Relaxed structures from a DFT study of SiH3SiH2 adsorbed on Ni/Si-terminated NiSi(010) (axes b < a < c)

They can include metastable forms and reference structures, such as a clean host or a free molecule. Learned potentials proposed many of the starting structures, and made any amorphous part.

A slab (H5Ni40Si42), relaxed in rev-vdW-DF2 with the first 32 atoms held:
87
Lattice="11.2008 0 0 -5.6004 10.3126 0 0 0 22.5" pbc="T T F"
Ni 1.742 0.04 6
Ni 7.342 0.04 6
Si -0.473 0.931 6
Si 5.128 0.931 6
Ni 1.058 2.618 6
Ni 6.659 2.618 6
Si 3.273 3.509 6
Si 8.873 3.509 6
Ni 1.742 5.196 6
Ni 7.343 5.196 6
Si -0.473 6.087 6
Si 5.128 6.087 6
Ni 1.058 7.774 6
Ni 6.659 7.774 6
Si -2.328 8.666 6
Si 3.273 8.666 6
Si 2.328 1.647 7.682
Si 7.928 1.647 7.682
Ni -1.058 2.538 7.682
Ni 4.542 2.538 7.682
Si 0.473 4.225 7.682
Si 6.073 4.225 7.682
Ni -1.742 5.117 7.682
Ni 3.858 5.117 7.682
Si -3.273 6.803 7.682
Si 2.328 6.803 7.682
Ni -1.058 7.695 7.682
Ni 4.542 7.695 7.682
Si 0.473 9.382 7.682
Si 6.073 9.382 7.682
Ni -1.742 10.273 7.682
Ni 3.858 10.273 7.682
Si -0.437 0.968 9.329
Si 8.859 3.492 9.335
Ni 7.342 5.199 9.325
Si -0.439 6.099 9.33
Ni 1.055 7.788 9.348
Ni 6.653 7.785 9.339
Si 3.241 8.645 9.345
Ni 7.334 0.041 9.367
Ni 1.747 0.072 9.39
Si 5.13 0.929 9.358
Ni 6.651 2.626 9.358
Ni 1.076 2.655 9.369
Si 3.275 3.524 9.351
Ni 1.751 5.208 9.361
Si 5.133 6.079 9.351
Si -2.333 8.694 9.352
Ni -1.75 5.115 10.912
Ni 3.861 10.289 10.932
Si 7.934 1.656 11.036
Ni -1.065 2.55 11.043
Ni 4.553 2.551 11.02
Si 6.104 4.237 11.037
Si -3.283 6.795 11.01
Ni -1.068 7.709 11.024
Ni 4.512 7.67 11.012
Si 6.042 9.346 11.014
Si 2.334 1.717 11.117
Si 0.485 4.223 11.089
Ni 3.873 5.125 11.066
Si 2.281 6.764 11.098
Si 0.49 9.331 11.086
Ni -1.724 10.301 11.06
Ni 1.707 0.055 12.529
Ni 7.381 0.068 12.571
Si -0.424 0.868 12.615
Si 5.252 0.929 12.645
Ni 6.683 2.673 12.588
Ni 7.387 5.245 12.591
Si -0.578 6.071 12.615
Ni 6.65 7.798 12.575
Si -2.431 8.646 12.64
Si 3.266 8.69 12.617
Si 3.365 3.533 12.699
Si 8.821 3.497 12.674
Si 5.229 6.045 12.692
Ni 1.019 2.651 12.754
Ni 1.602 5.257 12.817
Ni 1.093 7.762 12.787
H 0.835 8.033 14.38
H 0.839 2.758 14.469
Si 2.035 3.831 14.524
Si 1.493 6.534 14.745
H 2.744 6.899 15.488
H 0.456 6.172 15.765
H 2.501 3.778 15.94

A slab (H5Ni40Si42), relaxed in rev-vdW-DF2 with the first 32 atoms held:
87
Lattice="11.2008 0 0 -5.6004 10.3126 0 0 0 22.5" pbc="T T F"
Ni 1.742 0.04 6
Ni 7.342 0.04 6
Si -0.473 0.931 6
Si 5.128 0.931 6
Ni 1.058 2.618 6
Ni 6.659 2.618 6
Si 3.273 3.509 6
Si 8.873 3.509 6
Ni 1.742 5.196 6
Ni 7.343 5.196 6
Si -0.473 6.087 6
Si 5.128 6.087 6
Ni 1.058 7.774 6
Ni 6.659 7.774 6
Si -2.328 8.666 6
Si 3.273 8.666 6
Si 2.328 1.647 7.682
Si 7.928 1.647 7.682
Ni -1.058 2.538 7.682
Ni 4.542 2.538 7.682
Si 0.473 4.225 7.682
Si 6.073 4.225 7.682
Ni -1.742 5.117 7.682
Ni 3.858 5.117 7.682
Si -3.273 6.803 7.682
Si 2.328 6.803 7.682
Ni -1.058 7.695 7.682
Ni 4.542 7.695 7.682
Si 0.473 9.382 7.682
Si 6.073 9.382 7.682
Ni -1.742 10.273 7.682
Ni 3.858 10.273 7.682
Ni 7.346 0.045 9.345
Ni 6.648 2.63 9.344
Si 3.251 3.505 9.343
Si 8.844 3.535 9.32
Si -0.434 6.081 9.324
Si -2.364 8.69 9.326
Ni 1.736 0.052 9.357
Si -0.452 0.901 9.36
Si 5.116 0.944 9.353
Ni 1.057 2.619 9.37
Ni 1.755 5.209 9.353
Ni 7.333 5.222 9.37
Si 5.127 6.121 9.356
Ni 1.091 7.789 9.378
Ni 6.65 7.799 9.353
Si 3.289 8.664 9.358
Ni -1.06 2.563 10.94
Ni -1.05 7.702 10.904
Si 7.964 1.634 11.002
Ni 4.487 2.542 11.03
Si 0.469 4.241 11.031
Si 6.047 4.192 11.014
Ni -1.711 5.136 11.009
Ni 3.857 5.122 11.008
Si -3.251 6.836 11.043
Si 0.441 9.414 11.002
Ni 3.878 10.242 11.041
Ni -1.762 10.287 11.047
Si 2.275 1.584 11.102
Si 2.356 6.824 11.081
Ni 4.539 7.698 11.101
Si 6.109 9.338 11.113
Ni 7.296 0.11 12.537
Ni 6.685 2.637 12.537
Ni 7.371 5.194 12.511
Ni 1.026 7.863 12.529
Si -0.488 0.985 12.613
Ni 1.013 2.659 12.58
Si 8.828 3.458 12.633
Ni 1.712 5.255 12.587
Si 5.261 6.025 12.592
Si -2.255 8.614 12.642
Si 5.179 0.948 12.673
Si 3.155 3.51 12.652
Si -0.424 6.12 12.658
Ni 6.78 7.743 12.796
Si 3.194 8.716 12.771
Ni -3.914 10.3 12.819
H 6.68 7.439 14.333
H 1.699 0.26 14.413
Si -4.7 9.104 14.683
Si 4.153 8.995 14.924
H 3.48 10.127 15.64
H 3.964 7.75 15.747
H -3.983 8.884 15.983

A slab (H5Ni40Si42), relaxed in rev-vdW-DF2 with the first 32 atoms held:
87
Lattice="11.2008 0 0 -5.6004 10.3126 0 0 0 22.5" pbc="T T F"
Ni 1.742 0.04 6
Ni 7.342 0.04 6
Si -0.473 0.931 6
Si 5.128 0.931 6
Ni 1.058 2.618 6
Ni 6.659 2.618 6
Si 3.273 3.509 6
Si 8.873 3.509 6
Ni 1.742 5.196 6
Ni 7.343 5.196 6
Si -0.473 6.087 6
Si 5.128 6.087 6
Ni 1.058 7.774 6
Ni 6.659 7.774 6
Si -2.328 8.666 6
Si 3.273 8.666 6
Si 2.328 1.647 7.682
Si 7.928 1.647 7.682
Ni -1.058 2.538 7.682
Ni 4.542 2.538 7.682
Si 0.473 4.225 7.682
Si 6.073 4.225 7.682
Ni -1.742 5.117 7.682
Ni 3.858 5.117 7.682
Si -3.273 6.803 7.682
Si 2.328 6.803 7.682
Ni -1.058 7.695 7.682
Ni 4.542 7.695 7.682
Si 0.473 9.382 7.682
Si 6.073 9.382 7.682
Ni -1.742 10.273 7.682
Ni 3.858 10.273 7.682
Si -0.434 0.956 9.328
Si 8.839 3.501 9.319
Ni 7.331 5.205 9.335
Si -0.439 6.114 9.323
Ni 6.651 7.78 9.338
Si 3.245 8.645 9.348
Ni 7.338 0.039 9.37
Ni 1.754 0.051 9.373
Si 5.133 0.934 9.36
Ni 6.644 2.629 9.36
Ni 1.08 2.655 9.389
Si 3.284 3.529 9.355
Ni 1.757 5.215 9.351
Si 5.124 6.074 9.36
Ni 1.06 7.791 9.351
Si -2.324 8.676 9.356
Ni -1.75 5.13 10.898
Ni 3.869 10.286 10.949
Si 7.955 1.659 11.025
Ni -1.076 2.574 10.985
Ni 4.548 2.558 11.046
Si -3.285 6.806 11.013
Ni -1.073 7.695 11.048
Ni 4.517 7.666 11.009
Si 6.045 9.347 11.018
Si 2.364 1.659 11.062
Si 6.099 4.233 11.058
Si 0.477 4.294 11.064
Ni 3.873 5.109 11.097
Si 2.278 6.736 11.111
Si 0.485 9.327 11.081
Ni -1.71 10.281 11.053
Ni 1.709 0.067 12.538
Ni 1.007 2.671 12.509
Ni 7.386 0.068 12.555
Si -0.415 0.917 12.596
Si 5.267 0.94 12.631
Ni 6.721 2.667 12.581
Ni 7.402 5.25 12.59
Si -0.57 6.029 12.649
Ni 6.658 7.811 12.583
Si 3.239 8.674 12.591
Si 3.187 3.472 12.679
Si 8.855 3.507 12.667
Si 5.245 6.064 12.679
Si -2.428 8.655 12.662
Ni 1.066 7.755 12.764
Ni 1.614 5.243 12.886
H 0.724 8.084 14.303
Si 2.683 4.25 14.77
Si 1.549 6.659 14.757
H 2.738 7.266 15.436
H 1.868 3.354 15.645
H 3.823 4.826 15.551
H 0.552 6.297 15.815

A slab (H5Ni40Si42), relaxed in rev-vdW-DF2 with the first 32 atoms held:
87
Lattice="11.2008 0 0 -5.6004 10.3126 0 0 0 22.5" pbc="T T F"
Ni 1.742 0.04 6
Ni 7.342 0.04 6
Si -0.473 0.931 6
Si 5.128 0.931 6
Ni 1.058 2.618 6
Ni 6.659 2.618 6
Si 3.273 3.509 6
Si 8.873 3.509 6
Ni 1.742 5.196 6
Ni 7.343 5.196 6
Si -0.473 6.087 6
Si 5.128 6.087 6
Ni 1.058 7.774 6
Ni 6.659 7.774 6
Si -2.328 8.666 6
Si 3.273 8.666 6
Si 2.328 1.647 7.682
Si 7.928 1.647 7.682
Ni -1.058 2.538 7.682
Ni 4.542 2.538 7.682
Si 0.473 4.225 7.682
Si 6.073 4.225 7.682
Ni -1.742 5.117 7.682
Ni 3.858 5.117 7.682
Si -3.273 6.803 7.682
Si 2.328 6.803 7.682
Ni -1.058 7.695 7.682
Ni 4.542 7.695 7.682
Si 0.473 9.382 7.682
Si 6.073 9.382 7.682
Ni -1.742 10.273 7.682
Ni 3.858 10.273 7.682
Ni 1.769 0.042 9.338
Si 5.146 0.916 9.345
Si -0.433 0.964 9.326
Ni 6.659 2.624 9.349
Si 3.255 3.536 9.341
Si 5.144 6.085 9.34
Ni 1.044 7.782 9.349
Ni 6.672 7.783 9.347
Si 3.242 8.661 9.334
Ni 7.339 0.042 9.371
Ni 1.066 2.66 9.394
Si 8.87 3.516 9.351
Ni 1.728 5.223 9.373
Ni 7.346 5.203 9.353
Si -0.474 6.104 9.35
Si -2.31 8.65 9.372
Ni 3.888 10.302 10.946
Si 2.349 1.599 11.025
Si 7.941 1.649 11.031
Ni 4.537 2.529 10.977
Ni -1.066 2.568 11.039
Si 6.052 4.223 11.024
Ni -1.744 5.13 11.005
Ni 3.861 5.133 11.032
Ni 4.545 7.704 10.956
Si 6.074 9.386 11.007
Ni -1.707 10.254 11.04
Si 0.47 4.297 11.123
Si -3.291 6.801 11.058
Si 2.333 6.814 11.06
Ni -1.075 7.681 11.116
Si 0.503 9.304 11.09
Ni 1.066 2.633 12.529
Ni 1.707 0.071 12.587
Ni 7.389 0.06 12.56
Si -0.426 0.907 12.647
Si 5.233 0.899 12.638
Ni 6.639 2.647 12.563
Si 3.181 3.457 12.582
Si 8.748 3.503 12.631
Ni 7.301 5.228 12.57
Si 5.19 6.081 12.65
Ni 6.614 7.833 12.585
Si 3.341 8.706 12.621
Si -0.472 6.083 12.707
Si -2.449 8.66 12.693
Ni 1.803 5.271 12.766
Ni 1.208 7.789 12.783
H 2.195 5.184 14.339
H 0.792 8.126 14.285
Si 1.41 6.596 14.764
Si -0.737 5.725 15.028
H -0.825 4.287 15.429
H -1.794 6.527 15.723
H 2.372 7.051 15.817

A slab (H5Ni40Si42), relaxed in rev-vdW-DF2 with the first 32 atoms held:
87
Lattice="11.2008 0 0 -5.6004 10.3126 0 0 0 22.5" pbc="T T F"
Ni 1.742 0.04 6
Ni 7.342 0.04 6
Si -0.473 0.931 6
Si 5.128 0.931 6
Ni 1.058 2.618 6
Ni 6.659 2.618 6
Si 3.273 3.509 6
Si 8.873 3.509 6
Ni 1.742 5.196 6
Ni 7.343 5.196 6
Si -0.473 6.087 6
Si 5.128 6.087 6
Ni 1.058 7.774 6
Ni 6.659 7.774 6
Si -2.328 8.666 6
Si 3.273 8.666 6
Si 2.328 1.647 7.682
Si 7.928 1.647 7.682
Ni -1.058 2.538 7.682
Ni 4.542 2.538 7.682
Si 0.473 4.225 7.682
Si 6.073 4.225 7.682
Ni -1.742 5.117 7.682
Ni 3.858 5.117 7.682
Si -3.273 6.803 7.682
Si 2.328 6.803 7.682
Ni -1.058 7.695 7.682
Ni 4.542 7.695 7.682
Si 0.473 9.382 7.682
Si 6.073 9.382 7.682
Ni -1.742 10.273 7.682
Ni 3.858 10.273 7.682
Ni 1.751 0.047 9.35
Si -0.439 0.932 9.34
Si 5.133 0.932 9.348
Si 8.866 3.508 9.33
Ni 7.345 5.2 9.324
Si -0.439 6.096 9.322
Si 5.133 6.109 9.345
Si -2.337 8.668 9.341
Ni 7.332 0.05 9.404
Ni 1.069 2.626 9.362
Ni 6.652 2.629 9.359
Si 3.266 3.507 9.357
Ni 1.756 5.215 9.358
Ni 1.06 7.795 9.355
Ni 6.655 7.8 9.37
Si 3.259 8.673 9.359
Si 7.977 1.684 11.018
Ni -1.05 2.549 11.005
Ni 4.521 2.539 11.037
Si 0.487 4.218 11.023
Si 6.048 4.234 11.015
Ni -1.711 5.105 10.967
Ni 3.859 5.145 11.004
Si -3.281 6.734 10.995
Ni -1.062 7.664 10.998
Ni 4.512 7.718 11.039
Ni -1.737 10.252 11.008
Ni 3.9 10.296 11.013
Si 2.334 1.61 11.067
Si 2.305 6.834 11.085
Si -5.103 9.41 11.094
Si 0.432 9.363 11.08
Ni 7.343 0.126 12.506
Ni 6.706 2.695 12.55
Ni 6.633 7.749 12.527
Ni 1.075 2.669 12.576
Ni 1.744 5.225 12.583
Ni 7.334 5.208 12.576
Si -0.399 6.012 12.634
Si -2.463 8.517 12.56
Si -0.375 0.936 12.658
Si 5.188 1.009 12.689
Si 3.227 3.514 12.67
Si 8.849 3.513 12.685
Si 5.175 6.029 12.675
Ni 1.025 7.829 12.701
Si 3.184 8.697 12.659
Ni 1.812 0.055 12.777
H 2.088 0.101 14.385
Si 3.697 0.393 14.418
H 0.392 8.377 14.376
Si -0.781 8.786 15.285
H 3.672 1.407 15.533
H -1.594 7.559 15.54
H -0.122 9.217 16.563
